Relaxed crystal structures

NbNiP2 (Pnma), relaxed in r2SCAN:
{"group": "Pnma", "cell": {"a": 5.812, "b": 3.366, "c": 11.516}, "sites": [["Nb", "4c", 0.1657, 0.25, 0.1522], ["Ni", "4c", 0.4237, 0.25, 0.925], ["P", "4c", 0.1472, 0.25, 0.7873], ["P", "4c", 0.7964, 0.25, 0.0169]]}

NbNiP2 (P63/mmc), relaxed in r2SCAN:
{"group": "P6_3/mmc", "cell": {"a": 3.423, "c": 11.446}, "sites": [["Ni", "2a", 0, 0, 0], ["Nb", "2d", "1/3", "2/3", 0.75], ["P", "4f", "1/3", "2/3", 0.1105]]}

NiSi2P3 (Cmc21), relaxed in r2SCAN:
{"group": "Cmc2_1", "cell": {"a": 11.051, "b": 6.176, "c": 6.046}, "sites": [["Ni", "4a", 0, 0.1742, 0.5], ["Si", "8b", 0.1629, 0.3253, -0.0175], ["P", "8b", 0.1615, 0.3262, 0.3638], ["P", "4a", 0, 0.1487, 0.8537]]}

Ni2Si5P7 (C2), relaxed in r2SCAN:
{"group": "C2", "cell": {"a": 11.617, "b": 5.234, "c": 8.064, "beta": 98.84}, "sites": [["Si", "2a", 0, 0, 0], ["Si", "4c", 0.2147, 0.4993, 0.1412], ["Ni", "4c", 0.4301, -0.003, 0.293], ["Si", "4c", 0.6408, 0.4928, 0.4278], ["P", "4c", 0.8626, 0.7415, 0.085], ["P", "4c", 0.0668, 0.2631, 0.2158], ["P", "4c", 0.2899, 0.7568, 0.3565], ["P", "2b", 0, 0.7489, 0.5]]}

Ni2Si5P7 (Imm2), relaxed in r2SCAN:
{"group": "Imm2", "cell": {"a": 3.571, "b": 25.749, "c": 5.275}, "sites": [["Si", "2a", 0, 0, 0.005], ["Ni", "4d", 0, 0.1435, -0.0311], ["Si", "4d", 0, 0.287, -0.0222], ["Si", "4d", 0, 0.425, -0.0262], ["P", "4d", 0, 0.0763, 0.2091], ["P", "4d", 0, 0.2128, 0.2114], ["P", "4d", 0, 0.3569, 0.2344], ["P", "2b", 0, 0.5, 0.2309]]}

Ni3Si7P10 (Pmm2), relaxed in r2SCAN:
{"group": "Pmm2", "cell": {"a": 3.548, "b": 18.425, "c": 5.283}, "sites": [["Ni", "1a", 0, 0, 0], ["Ni", "2h", 0.5, 0.2992, 0.5024], ["Si", "2h", 0.5, 0.098, 0.5099], ["Si", "2g", 0, 0.2006, 0.0108], ["Si", "2g", 0, 0.3948, 0.008], ["Si", "1d", 0.5, 0.5, 0.5397], ["P", "1c", 0.5, 0, 0.7617], ["P", "2g", 0, 0.0969, 0.2426], ["P", "2h", 0.5, 0.2019, 0.7438], ["P", "2g", 0, 0.299, 0.266], ["P", "2h", 0.5, 0.3931, 0.7422], ["P", "1b", 0, 0.5, 0.264]]}

NiSi2P3 (Cc), relaxed in r2SCAN:
{"group": "Cc", "cell": {"a": 6.401, "b": 10.989, "c": 6.211, "beta": 109.32}, "sites": [["Ni", "4a", 0, 0.0814, 0], ["Si", "4a", 0.012, 0.4168, 0.0002], ["Si", "4a", -0.0047, 0.7529, -0.0003], ["P", "4a", 0.3606, 0.0823, 0.1139], ["P", "4a", 0.3813, 0.4224, 0.1299], ["P", "4a", 0.3738, 0.7449, 0.1089]]}

Ni3Si7P10 (C222), relaxed in r2SCAN:
{"group": "C222", "cell": {"a": 5.111, "b": 25.785, "c": 5.25}, "sites": [["Ni", "2a", 0, 0, 0], ["Ni", "4h", 0, 0.2987, 0.5], ["Si", "2c", 0.5, 0, 0.5], ["Si", "4g", 0, 0.3993, 0], ["Si", "4h", 0, 0.1006, 0.5], ["Si", "4g", 0, 0.2034, 0], ["P", "8l", 0.2403, 0.0476, 0.2405], ["P", "8l", 0.743, 0.1534, 0.2563], ["P", "4k", 0.25, 0.25, 0.2614]]}

Ni3Si7P10 (C2), relaxed in r2SCAN:
{"group": "C2", "cell": {"a": 11.612, "b": 5.262, "c": 11.274, "beta": 91.13}, "sites": [["Ni", "2a", 0, 0, 0], ["Si", "4c", 0.1947, 0.4963, 0.0986], ["Si", "4c", 0.3975, -0.0046, 0.1988], ["Ni", "4c", 0.596, 0.5036, 0.2928], ["Si", "4c", 0.799, 0.0005, 0.4011], ["Si", "2b", 0, 0.5027, 0.5], ["P", "4c", 0.8511, 0.7661, 0.0503], ["P", "4c", 0.0454, 0.249, 0.1455], ["P", "4c", 0.2416, 0.7601, 0.2511], ["P", "4c", 0.4542, 0.2648, 0.3476], ["P", "4c", 0.6447, 0.7438, 0.4393]]}

Ni3Si7P10 (Cm), relaxed in r2SCAN:
{"group": "Cm", "cell": {"a": 6.288, "b": 18.254, "c": 6.385, "beta": 109.7}, "sites": [["Ni", "2a", 0, 0, 0], ["Si", "2a", 0.5049, 0, 0.4977], ["Si", "4b", 0.5048, 0.0993, -0.0018], ["Si", "4b", -0.0037, 0.1019, 0.5014], ["Ni", "4b", 0.5005, 0.201, 0.4957], ["Si", "4b", -0.0029, 0.2009, -0.0161], ["P", "2a", 0.3621, 0, 0.1205], ["P", "2a", 0.8851, 0, 0.6416], ["P", "4b", 0.8874, 0.0979, 0.1214], ["P", "4b", 0.3856, 0.1039, 0.6183], ["P", "4b", 0.8675, 0.2039, 0.6132], ["P", "4b", 0.3816, 0.1996, 0.134]]}

Ni3Si7P10 (C2), relaxed in r2SCAN:
{"group": "C2", "cell": {"a": 11.701, "b": 5.127, "c": 11.524, "beta": 88.69}, "sites": [["Ni", "2a", 0, 0, 0], ["Si", "4c", 0.1981, 0.5016, 0.1002], ["Si", "4c", 0.3979, 0.0026, 0.2028], ["Si", "4c", 0.5967, 0.5108, 0.3026], ["Ni", "4c", 0.796, 0.0005, 0.4026], ["Si", "2b", 0, 0.4842, 0.5], ["P", "4c", 0.8561, 0.7615, 0.05], ["P", "4c", 0.0447, 0.2427, 0.1436], ["P", "4c", 0.249, 0.7426, 0.2571], ["P", "4c", 0.4419, 0.262, 0.3549], ["P", "4c", 0.6538, 0.7465, 0.4529]]}

NiSi2P3 (P1), no spin, relaxed in r2SCAN:
{"group": "P1", "cell": {"a": 6.366, "b": 6.162, "c": 6.39, "alpha": 71.28, "beta": 120.24, "gamma": 102.04}, "sites": [["Ni", "1a", 0, 0.0764, 0.014], ["Ni", "1a", 0.2994, 0.5228, 0.1693], ["Si", "1a", 0.3137, 0.0486, 0.6965], ["Si", "1a", 0.6422, 0.0422, 0.3357], ["Si", "1a", 0.6424, 0.5635, 0.834], ["Si", "1a", 0.974, 0.5537, 0.5077], ["P", "1a", 0.2926, 0.8996, 0.0561], ["P", "1a", 0.3038, 0.4359, 0.5327], ["P", "1a", 0.6316, 0.4315, 0.2052], ["P", "1a", 0.6636, 0.9562, 0.7267], ["P", "1a", 0.9659, 0.4382, 0.8706], ["P", "1a", 0.9838, 0.9386, 0.3677]]}

Ni3Si7P10 (P1), no spin, relaxed in r2SCAN:
{"group": "P1", "cell": {"a": 6.265, "b": 9.734, "c": 6.381, "alpha": 96.18, "beta": 109.45, "gamma": 69.76}, "sites": [["Ni", "1a", 0, 0, 0], ["Ni", "1a", 0.279, 0.4009, 0.4924], ["Ni", "1a", 0.7232, 0.5896, 0.5012], ["Si", "1a", 0.508, -0.0035, 0.4976], ["Si", "1a", 0.4038, 0.1977, 0.9971], ["Si", "1a", 0.6076, 0.7997, 1.0005], ["Si", "1a", 0.8851, 0.2048, 0.4999], ["Si", "1a", 0.1084, 0.7985, 0.503], ["Si", "1a", 0.79, 0.4026, 0.9794], ["Si", "1a", 0.2028, 0.5992, 0.9903], ["P", "1a", 0.3625, 0.0002, 0.1208], ["P", "1a", 0.8859, 0.0004, 0.6422], ["P", "1a", 0.7869, 0.1973, 0.1207], ["P", "1a", 0.9872, 0.806, 0.1234], ["P", "1a", 0.2751, 0.2032, 0.6183], ["P", "1a", 0.5046, 0.7867, 0.6196], ["P", "1a", 0.645, 0.4111, 0.6085], ["P", "1a", 0.0821, 0.5996, 0.6211], ["P", "1a", 0.1767, 0.3999, 0.1297], ["P", "1a", 0.585, 0.6011, 0.1392]]}
